Relaxed structures from a DFT study of interstitial O in amorphous In-Zn oxide (In:Zn = 1:2)

They can include metastable forms and reference structures, such as a clean host or a free molecule. Learned potentials proposed many of the starting structures, and made any amorphous part.

A periodic cell (In24O85Zn48), relaxed in r2SCAN:
157
Lattice="12.6061 0 0 0 12.6061 0 0 0 12.6061" pbc="T T T"
O 4.656 4.473 0.07
Zn 4.879 8.303 0.231
Zn 4.189 12.487 0.249
O 12.564 8.382 0.286
Zn 1.196 11.58 0.289
In 8.074 10.006 0.381
O 10.217 10.284 0.496
O 9.568 4.984 0.629
Zn 11.777 6.65 0.6
Zn 8.076 3.771 0.894
O 12.543 4.905 0.883
In 11.938 1.489 0.965
O 4.245 1.754 1.142
O 6.135 9.522 1.06
Zn 2.56 2.744 1.183
O 6.973 5.487 1.237
In 8.627 6.771 1.44
Zn 8.798 0.616 1.506
O 1.27 1.355 1.718
O 7.594 2.163 1.83
O 1.861 7.114 1.755
O 0.754 10.649 1.867
In 5.003 5.155 2.001
O 4.755 7.263 2.037
Zn 11.338 10.916 2.025
O 7.887 11.486 1.962
O 10.691 0.139 2.123
O 10.728 2.725 2.133
Zn 1.427 5.257 2.128
Zn 0.696 8.702 2.091
O 4.103 11.843 2.106
Zn 5.914 11.157 2.224
O 10.634 6.745 2.332
O 3.015 4.229 2.49
In 11.015 4.66 2.518
O 8.189 8.303 2.826
Zn 2.468 11.111 2.798
Zn 4.411 1.038 2.932
Zn 3.144 7.553 3.143
In 6.172 8.308 3.192
Zn 8.665 10.228 3.358
Zn 1.365 1.12 3.629
Zn 10.765 1.439 3.62
O 10.668 9.927 3.574
O 5.429 3.834 3.701
O 0.202 4.886 3.671
Zn 10.976 7.997 3.74
O 2.997 9.43 3.672
In 7.085 2.261 3.829
O 0.369 8.233 4.003
O 6.068 10.287 3.952
O 5.935 5.21 4.127
O 5.741 0.737 4.318
O 3.13 1.797 4.267
O 1.429 11.794 4.404
O 9.053 1.59 4.477
O 12.401 1.716 4.614
O 2.779 6.198 4.577
In 3.223 3.976 4.672
Zn 0.816 6.47 4.712
O 10.3 4.448 4.872
O 5.324 7.909 5.093
In 1.397 9.744 5.12
Zn 4.385 9.708 5.088
O 8.712 10.756 5.23
Zn 6.319 11.658 5.335
In 12.321 3.714 5.461
Zn 9.155 0.06 5.594
O 7.274 3.205 5.673
O 10.572 7.843 5.679
Zn 0.166 0.007 5.817
Zn 9.259 3.121 5.831
Zn 9.654 6.054 5.808
In 10.615 10.054 5.767
In 3.766 0.716 5.971
O 1.712 3.588 6.132
O 4.431 11.37 6.134
In 6.371 5.02 6.307
In 3.805 6.875 6.292
O 4.291 4.595 6.445
O 0.147 5.789 6.411
O 2.789 8.836 6.39
O 10.923 12.504 6.401
O 7.879 6.471 6.451
O 12.548 10.265 6.542
Zn 6.7 8.048 6.714
O 7.485 12.53 6.678
O 1.829 0.481 6.862
Zn 11.591 7.109 7.238
O 6.476 9.851 7.176
Zn 8.133 10.715 7.238
In 7.021 1.808 7.38
O 4.857 1.641 7.5
O 11.936 2.778 7.452
O 9.123 2.424 7.63
O 5.497 6.779 7.6
Zn 1.241 2.173 7.704
O 10.202 5.779 7.793
O 9.924 10.175 7.838
Zn 10.649 1.188 7.884
In 1.455 5.038 7.879
Zn 4.815 10.429 7.912
O 6.545 3.856 8.171
O 2.704 6.669 8.168
Zn 2.059 8.601 8.205
In 4.451 3.598 8.472
Zn 10.946 4.123 8.533
Zn 8.56 6.518 8.465
Zn 2.216 12.121 8.509
O 0.052 8.022 8.587
In 12.021 10.062 8.625
O 2.389 3.438 8.8
O 8.015 8.223 9.141
O 3.933 9.025 9.107
O 1.452 10.414 9.153
O 4.083 11.745 9.188
In 4.585 7.08 9.444
O 1.411 1.012 9.469
O 7.13 1.35 9.529
O 12.563 4.894 9.461
Zn 5.187 0.65 9.642
Zn 9.077 9.691 9.584
O 10.786 0.497 9.748
In 7.82 3.485 9.742
O 4.575 5.106 10.027
Zn 12.602 6.8 10.081
O 9.86 3.7 10.164
O 4.44 2.308 10.323
O 7.979 5.664 10.263
Zn 2.53 2.2 10.431
O 10.921 9.909 10.389
Zn 12.559 0.848 10.566
In 3.148 10.318 10.585
Zn 7.545 7.583 10.868
Zn 7.555 0.155 11.049
Zn 10.134 2.015 10.979
O 8.29 10.912 11.012
Zn 9.678 5.378 11.274
O 1.609 6.132 11.256
O 11.09 6.709 11.319
O 5.685 7.289 11.334
Zn 3.214 4.931 11.396
In 0.306 4.308 11.494
In 10.351 11.678 11.456
Zn 6.157 5.346 11.648
O 11.944 2.457 11.687
O 7.139 3.495 11.735
O 5.762 0.312 11.793
O 2.687 11.908 11.84
O 2.121 3.337 11.948
Zn 10.814 8.7 11.967
O 9.166 0.777 12.123
O 3.205 8.891 12.085
In 5.433 2.433 12.191
O 12.219 12.402 12.186
Zn 1.813 7.646 12.442
O 8.712 8.059 12.361

A periodic cell (In24O85Zn48), relaxed in HSE06:
157
Lattice="12.6061 0 0 0 12.6061 0 0 0 12.6061" pbc="T T T"
O 4.656 4.476 0.062
Zn 4.892 8.305 0.22
Zn 1.16 11.505 0.238
Zn 4.166 12.488 0.241
O 12.561 8.375 0.295
In 8.083 10.013 0.37
O 10.22 10.299 0.482
O 9.56 4.99 0.637
Zn 11.753 6.649 0.592
Zn 8.055 3.779 0.883
O 12.555 4.921 0.885
In 11.963 1.488 0.978
O 6.153 9.52 1.037
O 4.246 1.757 1.122
Zn 2.572 2.76 1.18
O 6.971 5.494 1.224
In 8.619 6.768 1.445
Zn 8.804 0.609 1.511
O 1.271 1.408 1.75
O 1.873 7.124 1.765
O 7.632 2.177 1.853
O 0.755 10.644 1.861
In 5.013 5.158 1.983
Zn 11.326 10.925 2.033
O 7.9 11.465 1.954
O 10.708 0.157 2.124
O 10.769 2.742 2.13
Zn 1.432 5.273 2.149
O 4.771 7.257 2.052
Zn 0.699 8.7 2.101
O 4.105 11.843 2.098
Zn 5.915 11.129 2.217
O 10.622 6.733 2.335
O 3.03 4.241 2.501
In 11.033 4.667 2.507
O 8.172 8.267 2.85
Zn 2.464 11.114 2.798
Zn 4.409 1.036 2.921
Zn 3.155 7.559 3.152
In 6.172 8.287 3.215
Zn 8.654 10.203 3.363
Zn 10.77 1.469 3.615
O 10.663 9.913 3.572
Zn 1.374 1.149 3.653
O 5.478 3.903 3.684
O 0.193 4.901 3.677
Zn 10.978 7.987 3.743
O 2.987 9.437 3.678
In 7.103 2.272 3.829
O 6.079 10.27 3.947
O 0.37 8.232 4.013
O 6.022 5.214 4.138
O 5.779 0.741 4.255
O 3.156 1.799 4.288
O 1.421 11.792 4.408
O 9.063 1.586 4.48
O 12.402 1.732 4.627
O 2.788 6.199 4.586
In 3.232 3.983 4.674
Zn 0.826 6.469 4.729
O 10.308 4.437 4.902
O 5.309 7.918 5.101
In 1.388 9.747 5.118
Zn 4.381 9.716 5.083
O 8.733 10.754 5.229
Zn 6.306 11.696 5.296
In 12.32 3.726 5.465
Zn 9.173 0.059 5.604
O 7.266 3.182 5.679
O 10.567 7.829 5.679
Zn 0.158 0.016 5.811
Zn 9.254 3.103 5.837
Zn 9.647 6.043 5.831
In 10.606 10.022 5.766
In 3.745 0.716 5.992
O 1.71 3.606 6.111
O 4.441 11.388 6.118
In 6.378 5.001 6.303
In 3.804 6.878 6.293
O 4.306 4.591 6.427
O 0.151 5.787 6.424
O 2.775 8.836 6.379
O 10.931 12.513 6.424
O 7.869 6.451 6.474
O 12.529 10.232 6.534
Zn 6.681 8.033 6.717
O 7.482 12.533 6.655
O 1.825 0.482 6.872
Zn 11.587 7.101 7.246
O 6.479 9.829 7.211
Zn 8.121 10.716 7.205
In 7.019 1.797 7.38
O 4.86 1.649 7.478
O 11.935 2.796 7.454
O 9.108 2.413 7.639
O 5.48 6.767 7.597
Zn 1.232 2.179 7.697
O 10.201 5.784 7.814
O 9.924 10.171 7.83
Zn 10.644 1.197 7.897
In 1.454 5.036 7.877
Zn 4.819 10.434 7.908
O 2.699 6.658 8.149
O 6.546 3.846 8.172
Zn 2.052 8.593 8.193
In 4.459 3.6 8.455
Zn 8.546 6.509 8.479
Zn 2.197 12.129 8.536
Zn 10.952 4.132 8.552
O 0.047 8.016 8.598
In 12.016 10.043 8.614
O 2.403 3.442 8.762
O 3.92 9.011 9.096
O 8.043 8.215 9.171
O 1.436 10.412 9.151
O 4.074 11.736 9.184
In 4.582 7.079 9.433
O 1.399 1.028 9.477
O 7.124 1.342 9.519
O 12.581 4.881 9.48
Zn 9.086 9.702 9.58
Zn 5.181 0.643 9.653
In 7.813 3.468 9.739
O 10.782 0.514 9.767
O 4.56 5.11 10.007
Zn 12.593 6.787 10.091
O 9.84 3.695 10.169
O 4.436 2.315 10.301
O 7.955 5.648 10.277
Zn 2.527 2.233 10.402
O 10.932 9.937 10.382
Zn 12.549 0.867 10.576
In 3.144 10.294 10.564
Zn 7.546 7.582 10.884
Zn 10.142 2.023 11.004
O 8.295 10.918 11.015
Zn 7.549 0.162 11.057
Zn 9.662 5.375 11.283
O 1.602 6.133 11.267
O 11.073 6.717 11.319
O 5.677 7.286 11.311
Zn 3.213 4.941 11.388
In 0.317 4.311 11.512
In 10.347 11.692 11.455
Zn 6.15 5.337 11.613
O 11.948 2.469 11.713
O 7.122 3.469 11.724
O 5.74 0.321 11.773
O 2.683 11.849 11.84
O 2.123 3.344 11.937
Zn 10.827 8.721 11.959
O 9.16 0.773 12.126
O 3.213 8.872 12.059
In 5.408 2.436 12.165
O 12.213 12.41 12.19
O 8.706 8.063 12.385
Zn 1.812 7.647 12.454

A periodic cell (In24O85Zn48, charge -1, net moment 1 μB), relaxed in r2SCAN:
157
Lattice="12.6061 0 0 0 12.6061 0 0 0 12.6061" pbc="T T T"
O 4.619 4.501 0.217
Zn 4.898 8.32 0.288
O 12.53 8.371 0.296
In 8.026 10.041 0.315
Zn 4.33 12.379 0.284
Zn 1.256 11.906 0.445
O 10.189 10.295 0.475
O 9.559 4.987 0.608
Zn 11.746 6.646 0.595
O 5.98 9.875 0.593
In 11.834 1.512 0.918
Zn 8.093 3.752 0.923
O 12.508 4.907 0.882
O 4.175 1.683 1.095
Zn 2.527 2.708 1.2
O 6.991 5.468 1.303
In 8.614 6.797 1.381
Zn 8.74 0.579 1.502
O 1.207 1.225 1.627
O 7.57 2.137 1.798
O 1.87 7.14 1.751
O 0.752 10.682 1.85
Zn 11.335 10.919 1.998
O 7.853 11.455 1.963
O 10.654 0.142 2.108
O 10.706 2.753 2.134
Zn 1.398 5.287 2.113
O 4.849 7.32 2.075
Zn 0.715 8.744 2.07
In 5.059 5.118 2.205
Zn 5.855 10.949 2.225
O 4.118 11.85 2.179
O 10.584 6.769 2.327
O 2.889 4.183 2.491
In 10.983 4.689 2.54
O 8.081 8.383 2.658
Zn 2.475 11.108 2.807
Zn 4.43 1.125 2.931
Zn 3.188 7.565 3.109
Zn 8.639 10.225 3.321
O 5.233 3.488 3.512
Zn 1.335 1.067 3.575
Zn 10.735 1.442 3.604
In 6.277 7.979 3.555
O 10.643 9.936 3.561
O 0.171 4.931 3.663
Zn 10.991 8.01 3.736
O 2.968 9.423 3.687
In 6.975 2.291 3.798
O 0.36 8.223 3.977
O 6.048 10.118 3.954
O 6.066 5.909 4.21
O 3.059 1.715 4.263
O 5.71 0.691 4.372
O 8.989 1.615 4.397
O 1.37 11.76 4.392
O 12.391 1.729 4.564
In 3.297 3.909 4.628
O 2.847 6.214 4.561
Zn 0.894 6.473 4.686
O 10.3 4.493 4.836
In 1.352 9.727 5.118
Zn 4.335 9.702 5.101
O 8.651 10.778 5.2
Zn 6.335 11.6 5.272
In 12.35 3.726 5.425
O 5.29 7.979 5.382
Zn 9.104 0.099 5.524
O 7.261 3.301 5.615
Zn 9.24 3.144 5.728
O 10.56 7.871 5.671
Zn 0.173 0.016 5.79
Zn 9.648 6.077 5.821
In 10.576 10.104 5.751
In 3.822 0.697 5.95
O 1.744 3.596 6.094
O 4.454 11.338 6.152
In 6.383 5.113 6.258
O 10.9 12.492 6.293
O 4.325 4.625 6.421
O 0.19 5.806 6.381
In 3.783 6.85 6.371
O 2.723 8.814 6.398
O 12.513 10.252 6.545
O 7.912 6.508 6.567
O 7.459 12.58 6.637
O 1.851 0.456 6.843
Zn 11.632 7.133 7.187
Zn 6.773 8.063 7.21
In 7.036 1.87 7.349
O 6.517 9.911 7.349
Zn 8.133 10.836 7.255
O 11.973 2.76 7.407
O 4.869 1.672 7.49
O 9.161 2.392 7.497
Zn 1.291 2.165 7.651
Zn 10.661 1.167 7.806
O 10.287 5.76 7.762
O 5.472 6.74 7.754
O 9.91 10.229 7.827
In 1.441 5.021 7.873
Zn 4.814 10.47 7.958
O 6.562 3.892 8.148
O 2.665 6.664 8.219
Zn 2.049 8.623 8.226
In 4.474 3.65 8.473
Zn 10.95 4.072 8.495
Zn 8.661 6.429 8.504
Zn 2.221 12.124 8.511
O 0.045 8.023 8.587
In 12.012 10.063 8.621
O 2.412 3.43 8.76
O 8.033 8.182 9.078
O 3.913 9.041 9.118
O 1.437 10.431 9.168
O 4.071 11.775 9.225
O 1.426 1.027 9.462
O 7.156 1.401 9.508
O 12.554 4.864 9.45
Zn 9.048 9.699 9.543
In 4.493 7.083 9.564
O 10.807 0.48 9.68
Zn 5.194 0.685 9.657
In 7.73 3.537 9.8
O 9.81 3.67 10.096
O 4.52 5.098 10.101
Zn 12.592 6.778 10.057
O 4.46 2.351 10.326
O 8.041 5.675 10.256
Zn 2.55 2.225 10.408
O 10.902 9.882 10.369
Zn 12.561 0.862 10.538
In 3.128 10.322 10.629
Zn 7.531 7.556 10.819
Zn 10.11 1.983 10.883
O 8.319 10.949 10.933
Zn 7.572 0.18 11.021
Zn 9.715 5.329 11.259
O 1.582 6.104 11.268
O 11.09 6.693 11.303
O 5.713 7.263 11.389
In 10.367 11.667 11.429
In 0.297 4.306 11.494
Zn 3.205 4.92 11.506
O 11.898 2.475 11.644
O 5.798 0.372 11.767
O 7.08 3.563 11.782
Zn 6.113 5.386 11.853
O 2.754 11.879 11.925
O 2.096 3.309 11.956
Zn 10.791 8.7 11.961
O 3.228 8.753 11.981
O 9.191 0.777 12.104
In 5.391 2.46 12.238
O 12.213 12.43 12.161
O 8.696 8.086 12.304
Zn 1.772 7.641 12.434

A periodic cell (In24O85Zn48, charge -1, net moment 1 μB), relaxed in HSE06:
157
Lattice="12.6061 0 0 0 12.6061 0 0 0 12.6061" pbc="T T T"
O 4.727 4.543 0.149
Zn 4.907 8.288 0.251
O 12.516 8.337 0.311
In 8.042 10.018 0.325
Zn 4.289 12.413 0.274
Zn 1.229 11.878 0.427
O 10.196 10.295 0.464
O 9.547 5.011 0.58
Zn 11.68 6.624 0.573
O 6.009 9.816 0.61
In 11.844 1.514 0.932
Zn 8.079 3.762 0.943
O 12.508 4.917 0.877
O 4.182 1.71 1.065
Zn 2.52 2.707 1.195
In 8.597 6.766 1.447
Zn 8.73 0.569 1.502
O 1.204 1.234 1.631
O 7.567 2.121 1.81
O 7.14 5.337 1.751
O 1.89 7.155 1.753
O 0.754 10.675 1.851
O 7.866 11.433 1.946
Zn 11.325 10.928 2.007
O 10.659 0.16 2.11
O 10.719 2.774 2.122
Zn 1.396 5.309 2.112
O 4.883 7.274 2.076
Zn 0.715 8.734 2.075
In 5.091 5.08 2.153
Zn 5.852 10.943 2.199
O 4.122 11.87 2.165
O 10.578 6.742 2.348
O 2.893 4.2 2.453
In 11.003 4.69 2.549
O 8.091 8.37 2.705
Zn 2.487 11.103 2.807
Zn 4.427 1.162 2.921
Zn 3.215 7.556 3.102
Zn 8.632 10.213 3.33
O 5.197 3.491 3.5
In 6.271 8.011 3.548
Zn 1.323 1.075 3.582
Zn 10.716 1.478 3.598
O 10.648 9.93 3.567
O 0.173 4.933 3.666
Zn 10.99 8.004 3.742
O 2.969 9.418 3.679
In 6.958 2.34 3.79
O 6.055 10.141 3.943
O 0.36 8.215 3.982
O 3.048 1.718 4.264
O 6.128 5.985 4.312
O 5.709 0.734 4.354
O 8.979 1.63 4.41
O 1.367 11.753 4.394
O 12.379 1.742 4.563
In 3.318 3.915 4.605
O 2.862 6.205 4.557
Zn 0.911 6.467 4.696
O 10.317 4.478 4.882
In 1.341 9.726 5.1
Zn 4.331 9.712 5.095
O 8.679 10.777 5.204
Zn 6.309 11.653 5.223
In 12.359 3.731 5.427
O 5.287 7.993 5.378
Zn 9.118 0.102 5.522
O 7.244 3.309 5.623
O 10.557 7.86 5.677
Zn 0.162 0.021 5.785
Zn 9.221 3.136 5.75
In 10.571 10.076 5.754
In 3.797 0.697 5.936
Zn 9.652 6.068 5.858
O 1.752 3.616 6.073
O 4.46 11.353 6.144
In 6.391 5.102 6.328
O 10.9 12.516 6.32
O 4.336 4.631 6.418
O 0.199 5.807 6.393
In 3.791 6.862 6.351
O 2.689 8.803 6.373
O 12.497 10.236 6.532
O 7.916 6.487 6.619
O 7.451 12.58 6.601
O 1.845 0.466 6.844
Zn 11.638 7.131 7.194
Zn 6.767 8.057 7.201
Zn 8.119 10.834 7.216
In 7.002 1.846 7.322
O 4.854 1.68 7.447
O 11.968 2.778 7.406
O 6.533 9.894 7.444
O 9.112 2.396 7.537
Zn 1.283 2.173 7.646
O 5.461 6.744 7.749
Zn 10.641 1.188 7.823
O 10.296 5.778 7.802
O 9.91 10.23 7.821
In 1.46 5.024 7.857
Zn 4.817 10.491 7.957
O 6.553 3.858 8.176
O 2.668 6.666 8.19
Zn 2.026 8.631 8.195
In 4.47 3.624 8.442
Zn 10.99 4.101 8.516
Zn 8.65 6.422 8.536
Zn 2.209 12.146 8.525
O 0.044 8.032 8.595
In 12.003 10.06 8.608
O 2.422 3.435 8.733
O 8.071 8.168 9.13
O 3.87 9.055 9.094
O 1.41 10.452 9.162
O 4.059 11.778 9.231
O 1.426 1.051 9.475
O 7.15 1.349 9.483
O 12.598 4.863 9.464
In 4.457 7.114 9.522
Zn 9.057 9.71 9.54
O 10.806 0.502 9.7
Zn 5.191 0.67 9.698
In 7.798 3.433 9.752
O 9.833 3.675 10.106
O 4.494 5.114 10.053
Zn 12.581 6.772 10.061
O 4.476 2.366 10.319
O 7.96 5.626 10.255
Zn 2.563 2.256 10.394
O 10.915 9.913 10.364
Zn 12.559 0.866 10.544
In 3.101 10.315 10.611
Zn 10.147 1.997 10.925
Zn 7.532 7.564 10.853
Zn 7.572 0.16 11.029
O 8.324 10.935 10.956
Zn 9.663 5.344 11.259
O 1.588 6.107 11.28
O 11.054 6.714 11.275
O 5.689 7.248 11.323
Zn 6.049 5.282 11.424
In 10.36 11.676 11.434
In 0.318 4.313 11.507
Zn 3.215 4.94 11.526
O 11.927 2.486 11.671
O 7.111 3.531 11.743
O 5.788 0.372 11.762
O 2.116 3.33 11.949
Zn 10.812 8.719 11.949
O 2.736 11.846 11.921
O 3.228 8.748 11.951
O 9.187 0.775 12.1
In 5.421 2.459 12.23
O 12.195 12.441 12.167
Zn 1.766 7.65 12.441
O 8.666 8.049 12.368

A periodic cell (In24O85Zn48, charge -1, net moment 1 μB), relaxed in HSE06:
157
Lattice="12.6061 0 0 0 12.6061 0 0 0 12.6061" pbc="T T T"
O 4.621 4.496 0.182
Zn 4.899 8.312 0.268
O 12.522 8.357 0.308
In 8.044 10.04 0.315
Zn 4.288 12.402 0.268
Zn 1.23 11.875 0.417
O 10.195 10.308 0.464
O 9.544 4.992 0.624
Zn 11.719 6.64 0.592
O 6.018 9.825 0.618
In 11.848 1.516 0.927
Zn 8.065 3.76 0.923
O 12.509 4.915 0.882
O 4.178 1.695 1.075
Zn 2.524 2.711 1.186
O 6.981 5.471 1.31
In 8.602 6.792 1.395
Zn 8.74 0.584 1.511
O 1.207 1.237 1.632
O 7.59 2.151 1.835
O 1.876 7.149 1.76
O 0.754 10.681 1.848
O 7.868 11.445 1.95
Zn 11.326 10.932 2.007
O 10.664 0.162 2.108
O 10.74 2.772 2.132
Zn 1.394 5.301 2.123
O 4.853 7.286 2.085
Zn 0.717 8.743 2.078
In 5.041 5.098 2.16
Zn 5.862 10.955 2.207
O 4.119 11.852 2.159
O 10.572 6.756 2.337
O 2.885 4.188 2.478
In 10.995 4.696 2.544
O 8.089 8.361 2.682
Zn 2.48 11.102 2.809
Zn 4.419 1.124 2.918
Zn 3.194 7.563 3.119
Zn 8.634 10.215 3.328
O 5.232 3.533 3.505
In 6.266 8.02 3.526
Zn 1.333 1.082 3.581
Zn 10.727 1.471 3.6
O 10.645 9.932 3.565
O 0.163 4.941 3.668
Zn 10.991 8.007 3.742
O 2.967 9.424 3.691
In 6.956 2.322 3.807
O 6.064 10.138 3.945
O 0.363 8.223 3.987
O 5.71 0.718 4.348
O 3.066 1.715 4.269
O 6.176 5.965 4.263
O 8.983 1.617 4.401
O 1.365 11.752 4.394
O 12.389 1.742 4.567
In 3.32 3.91 4.616
O 2.855 6.202 4.563
Zn 0.905 6.471 4.697
O 10.312 4.486 4.863
In 1.351 9.727 5.117
Zn 4.343 9.701 5.099
O 8.678 10.78 5.204
Zn 6.317 11.641 5.245
O 5.275 7.956 5.338
In 12.358 3.734 5.424
Zn 9.118 0.106 5.533
O 7.253 3.31 5.624
Zn 9.231 3.134 5.728
O 10.56 7.864 5.676
Zn 0.172 0.026 5.779
In 10.577 10.088 5.754
In 3.814 0.697 5.949
Zn 9.656 6.071 5.855
O 1.751 3.613 6.069
O 4.462 11.347 6.144
In 6.396 5.109 6.309
O 10.912 12.494 6.307
O 4.346 4.631 6.411
O 0.198 5.802 6.391
In 3.791 6.857 6.356
O 2.71 8.809 6.388
O 12.502 10.217 6.543
O 7.925 6.481 6.625
O 7.453 12.583 6.617
O 1.857 0.459 6.841
Zn 11.643 7.132 7.19
Zn 8.121 10.83 7.217
In 7.034 1.86 7.347
Zn 6.805 8.051 7.25
O 11.974 2.774 7.4
O 6.526 9.891 7.399
O 4.875 1.679 7.459
O 9.143 2.375 7.497
Zn 1.287 2.168 7.633
O 5.467 6.749 7.74
Zn 10.656 1.173 7.812
O 10.307 5.77 7.795
O 9.91 10.226 7.822
In 1.451 5.018 7.862
Zn 4.814 10.464 7.957
O 6.561 3.875 8.166
O 2.672 6.651 8.19
Zn 2.043 8.612 8.212
In 4.475 3.638 8.453
Zn 10.973 4.082 8.515
Zn 8.677 6.416 8.545
Zn 2.207 12.132 8.522
O 0.047 8.018 8.6
In 12.01 10.045 8.614
O 2.421 3.428 8.722
O 8.059 8.173 9.11
O 3.893 9.024 9.121
O 1.422 10.432 9.163
O 4.061 11.762 9.221
O 1.407 1.037 9.458
O 7.149 1.392 9.501
O 12.585 4.851 9.465
In 4.491 7.074 9.537
Zn 9.055 9.713 9.54
O 10.797 0.495 9.694
Zn 5.189 0.669 9.666
In 7.732 3.513 9.801
O 9.798 3.668 10.099
O 4.506 5.096 10.067
Zn 12.585 6.762 10.065
O 4.449 2.346 10.301
O 8.015 5.655 10.283
Zn 2.539 2.245 10.378
O 10.913 9.908 10.364
Zn 12.547 0.877 10.541
In 3.108 10.307 10.613
Zn 7.531 7.557 10.84
Zn 10.118 1.989 10.903
O 8.321 10.948 10.944
Zn 7.566 0.18 11.03
Zn 9.696 5.323 11.279
O 1.577 6.108 11.28
O 11.075 6.691 11.302
O 5.697 7.254 11.36
In 10.36 11.68 11.43
In 0.304 4.31 11.51
Zn 3.2 4.923 11.479
O 11.899 2.489 11.665
O 5.777 0.373 11.752
O 7.068 3.534 11.773
Zn 6.111 5.371 11.808
O 2.094 3.312 11.937
O 2.734 11.851 11.908
Zn 10.809 8.72 11.954
O 3.219 8.77 11.987
O 9.18 0.775 12.106
In 5.367 2.459 12.202
O 12.196 12.445 12.162
O 8.693 8.082 12.33
Zn 1.772 7.645 12.445

A periodic cell (In24O85Zn48, charge -2), relaxed in r2SCAN:
157
Lattice="12.6061 0 0 0 12.6061 0 0 0 12.6061" pbc="T T T"
O 4.631 4.502 0.276
Zn 4.914 8.311 0.324
O 12.526 8.369 0.299
In 8.019 10.037 0.332
Zn 4.345 12.359 0.294
O 10.19 10.299 0.481
Zn 1.256 11.923 0.464
O 9.594 4.984 0.609
Zn 11.735 6.646 0.596
O 5.959 9.912 0.562
In 11.823 1.511 0.91
Zn 8.121 3.743 0.877
O 12.514 4.915 0.887
O 4.135 1.655 1.048
Zn 2.511 2.704 1.199
O 7.024 5.477 1.158
In 8.609 6.804 1.392
Zn 8.74 0.57 1.501
O 1.19 1.206 1.623
O 7.594 2.145 1.786
O 1.874 7.151 1.76
O 0.748 10.683 1.86
Zn 11.323 10.911 2.013
O 7.852 11.46 1.964
O 10.657 0.141 2.105
O 10.723 2.754 2.144
Zn 1.397 5.302 2.129
O 4.886 7.316 2.103
Zn 0.719 8.748 2.074
Zn 5.84 10.921 2.238
O 4.127 11.867 2.203
In 5.23 5.099 2.278
O 10.578 6.778 2.33
O 2.814 4.131 2.513
In 10.979 4.696 2.535
O 8.051 8.397 2.637
Zn 2.486 11.116 2.813
Zn 4.426 1.216 2.927
Zn 3.221 7.562 3.1
Zn 8.58 10.209 3.349
O 5.159 3.321 3.423
Zn 1.322 1.056 3.572
Zn 10.742 1.435 3.605
O 10.617 9.939 3.572
O 0.148 4.964 3.674
In 6.309 7.888 3.667
Zn 10.983 8.017 3.74
O 2.972 9.425 3.692
In 6.971 2.264 3.78
O 6.361 5.817 4.03
O 0.349 8.229 3.978
O 6.111 10.105 3.956
O 3.029 1.686 4.285
O 5.702 0.673 4.38
O 8.991 1.594 4.383
O 1.352 11.752 4.392
O 12.389 1.734 4.571
In 3.282 3.884 4.6
O 2.86 6.226 4.56
Zn 0.91 6.489 4.698
O 10.289 4.495 4.835
In 1.347 9.726 5.119
Zn 4.352 9.715 5.084
O 8.645 10.774 5.227
Zn 6.345 11.603 5.256
In 12.343 3.739 5.42
Zn 9.103 0.098 5.537
O 5.287 8.05 5.477
O 7.256 3.265 5.593
Zn 9.234 3.134 5.708
O 10.55 7.871 5.676
Zn 0.177 0.011 5.8
Zn 9.624 6.081 5.814
In 10.568 10.101 5.759
In 3.84 0.685 5.946
O 1.738 3.611 6.087
In 6.395 5.128 6.068
O 4.467 11.324 6.167
O 10.902 12.501 6.295
O 4.356 4.634 6.356
O 0.181 5.818 6.387
In 3.787 6.873 6.385
O 2.655 8.788 6.414
O 12.504 10.262 6.549
O 7.886 6.519 6.553
O 7.455 12.584 6.638
O 1.857 0.45 6.847
Zn 11.608 7.127 7.2
Zn 6.701 8.068 7.188
In 7.029 1.879 7.337
Zn 8.125 10.849 7.278
O 11.983 2.772 7.407
O 4.865 1.684 7.486
O 9.166 2.387 7.478
O 6.538 9.914 7.489
Zn 1.312 2.175 7.628
Zn 10.67 1.177 7.804
O 10.258 5.755 7.757
O 5.453 6.722 7.79
O 9.912 10.241 7.838
In 1.433 5.026 7.872
Zn 4.806 10.475 7.976
O 6.585 3.909 8.111
O 2.66 6.655 8.235
Zn 2.025 8.616 8.239
In 4.508 3.702 8.446
Zn 10.944 4.078 8.49
Zn 8.602 6.408 8.482
Zn 2.215 12.134 8.527
O 0.026 8.025 8.595
In 12.003 10.073 8.625
O 2.446 3.445 8.727
O 8.06 8.163 9.099
O 3.882 9.044 9.123
O 1.418 10.446 9.187
O 4.06 11.785 9.238
O 1.431 1.057 9.46
O 7.162 1.391 9.493
O 12.554 4.865 9.452
In 4.485 7.092 9.588
Zn 9.04 9.696 9.55
O 10.817 0.484 9.675
Zn 5.194 0.695 9.652
In 7.717 3.533 9.784
O 9.802 3.669 10.086
O 4.524 5.102 10.133
Zn 12.596 6.779 10.065
O 4.479 2.374 10.306
O 8.027 5.663 10.264
Zn 2.571 2.265 10.38
O 10.902 9.883 10.378
Zn 12.569 0.87 10.537
In 3.122 10.318 10.644
Zn 7.531 7.552 10.827
Zn 10.109 1.984 10.87
O 8.322 10.952 10.943
Zn 7.567 0.181 11.023
Zn 9.706 5.331 11.253
O 1.587 6.106 11.277
O 11.09 6.687 11.302
O 5.712 7.28 11.396
In 10.367 11.667 11.433
In 0.3 4.313 11.501
O 11.894 2.483 11.642
Zn 3.224 4.93 11.561
O 5.793 0.375 11.755
O 7.083 3.523 11.764
O 2.098 3.314 11.948
Zn 6.11 5.384 11.854
O 2.754 11.86 11.947
O 3.239 8.741 11.991
Zn 10.782 8.7 11.966
O 9.199 0.781 12.101
In 5.373 2.467 12.238
O 12.216 12.433 12.152
O 8.706 8.091 12.308
Zn 1.774 7.643 12.444
